Relaxed structures: Pnma CaSnO3(010) on P-4m2 AlInAs2(100) [zincblende (110)]

3 cells of CaSnO3(010) on 4 of AlInAs2(100), with [100] along [001]; the film is strained by +3.8% and +0.2% in the plane and −1.1% along its normal. The learned potential PET-MAD placed the film on the substrate, for up to three pairs of terminations. DFT then relaxed up to 6 Å on each side of the interface, with the rest of the substrate held and the rest of the film rigid, and the same atoms of each slab alone.

The strained slab of Pnma CaSnO3(010) alone (30 Ca, 90 O and 30 Sn atoms), relaxed in r2SCAN+rVV10:
150
Lattice="0 5.8982 0 -16.5592 0 0 0 0 32" pbc="T T F"
O -12.318 0.245 7.08
O -6.798 0.245 7.08
O -1.279 0.245 7.08
O -14.035 3.194 7.08
O -8.516 3.194 7.08
O -2.996 3.194 7.08
Ca -11.919 2.494 7.302
Ca -6.4 2.494 7.302
Ca -0.88 2.494 7.302
Ca -14.434 5.443 7.302
Ca -8.915 5.443 7.302
Ca -3.395 5.443 7.302
O -15.606 1.125 8.595
O -10.087 1.125 8.595
O -4.567 1.125 8.595
O -16.267 4.074 8.595
O -10.747 4.074 8.595
O -5.228 4.074 8.595
Sn -14.573 2.903 8.994
Sn -9.053 2.903 8.994
Sn -3.533 2.902 8.994
Sn -11.781 5.852 8.994
Sn -6.261 5.852 8.994
Sn -0.741 5.852 8.994
O -12.854 1.765 9.438
O -7.334 1.765 9.438
O -1.814 1.765 9.438
O -13.499 4.714 9.438
O -7.98 4.714 9.438
O -2.46 4.714 9.438
O -15.148 2.675 10.948
O -9.629 2.675 10.948
O -4.109 2.675 10.948
O -11.205 5.623 10.948
O -5.685 5.623 10.948
O -0.166 5.623 10.948
Ca -14.471 0.331 10.969
Ca -8.952 0.331 10.969
Ca -3.432 0.331 10.969
Ca -11.882 3.281 10.969
Ca -6.362 3.281 10.969
Ca -0.843 3.281 10.969
O -12.889 1.73 12.472
O -7.37 1.73 12.472
O -1.85 1.73 12.472
O -13.464 4.679 12.475
O -7.944 4.679 12.475
O -2.425 4.679 12.475
Sn -14.555 2.922 12.892
Sn -9.035 2.922 12.892
Sn -3.516 2.922 12.892
Sn -11.798 5.873 12.891
Sn -6.278 5.873 12.891
Sn -0.758 5.873 12.891
O -15.651 1.168 13.307
O -10.131 1.168 13.307
O -4.611 1.168 13.307
O -16.222 4.117 13.31
O -10.702 4.117 13.31
O -5.182 4.117 13.31
O -12.384 0.218 14.839
O -6.864 0.218 14.839
O -1.345 0.218 14.839
Ca -11.711 2.581 14.84
Ca -6.192 2.581 14.84
Ca -0.672 2.581 14.84
O -13.968 3.163 14.841
O -8.448 3.163 14.841
O -2.929 3.163 14.841
Ca -14.641 5.528 14.84
Ca -9.121 5.528 14.84
Ca -3.601 5.528 14.84
O -15.651 1.168 16.371
O -10.131 1.168 16.371
O -4.612 1.168 16.371
O -16.221 4.119 16.372
O -10.701 4.119 16.372
O -5.181 4.119 16.372
Sn -14.557 2.923 16.789
Sn -9.037 2.923 16.789
Sn -3.517 2.923 16.789
Sn -11.797 5.873 16.789
Sn -6.277 5.873 16.789
Sn -0.757 5.873 16.789
O -12.89 1.73 17.209
O -7.371 1.73 17.209
O -1.851 1.73 17.209
O -13.462 4.679 17.205
O -7.943 4.679 17.205
O -2.423 4.679 17.205
Ca -14.475 0.318 18.736
Ca -8.955 0.318 18.736
Ca -3.435 0.318 18.736
O -15.144 2.682 18.738
O -9.624 2.682 18.738
O -4.105 2.682 18.738
Ca -11.878 3.267 18.739
Ca -6.358 3.267 18.739
Ca -0.838 3.267 18.739
O -11.209 5.631 18.738
O -5.689 5.631 18.738
O -0.169 5.631 18.738
O -12.889 1.73 20.268
O -7.37 1.73 20.268
O -1.85 1.73 20.268
O -13.464 4.679 20.27
O -7.944 4.679 20.27
O -2.425 4.679 20.27
Sn -14.557 2.931 20.682
Sn -9.037 2.931 20.682
Sn -3.517 2.931 20.682
Sn -11.797 5.88 20.682
Sn -6.277 5.88 20.682
Sn -0.758 5.88 20.682
O -15.651 1.178 21.127
O -10.132 1.178 21.127
O -4.612 1.178 21.127
O -16.222 4.126 21.127
O -10.702 4.126 21.127
O -5.183 4.126 21.127
O -12.381 0.216 22.616
O -6.861 0.216 22.616
O -1.342 0.216 22.616
O -13.971 3.165 22.616
O -8.452 3.165 22.616
O -2.932 3.165 22.616
Ca -11.696 2.599 22.701
Ca -6.176 2.599 22.701
Ca -0.656 2.599 22.701
Ca -14.657 5.548 22.7
Ca -9.137 5.548 22.7
Ca -3.618 5.548 22.7
O -15.747 1.269 24.22
O -10.227 1.269 24.22
O -4.707 1.269 24.22
O -16.124 4.218 24.221
O -10.605 4.218 24.221
O -5.085 4.218 24.221
Sn -14.466 2.896 24.555
Sn -8.946 2.896 24.555
Sn -3.426 2.896 24.555
Sn -11.885 5.845 24.555
Sn -6.366 5.845 24.555
Sn -0.846 5.845 24.555
O -12.846 1.741 24.929
O -7.326 1.741 24.929
O -1.806 1.741 24.929
O -13.506 4.691 24.928
O -7.986 4.691 24.928
O -2.466 4.691 24.928
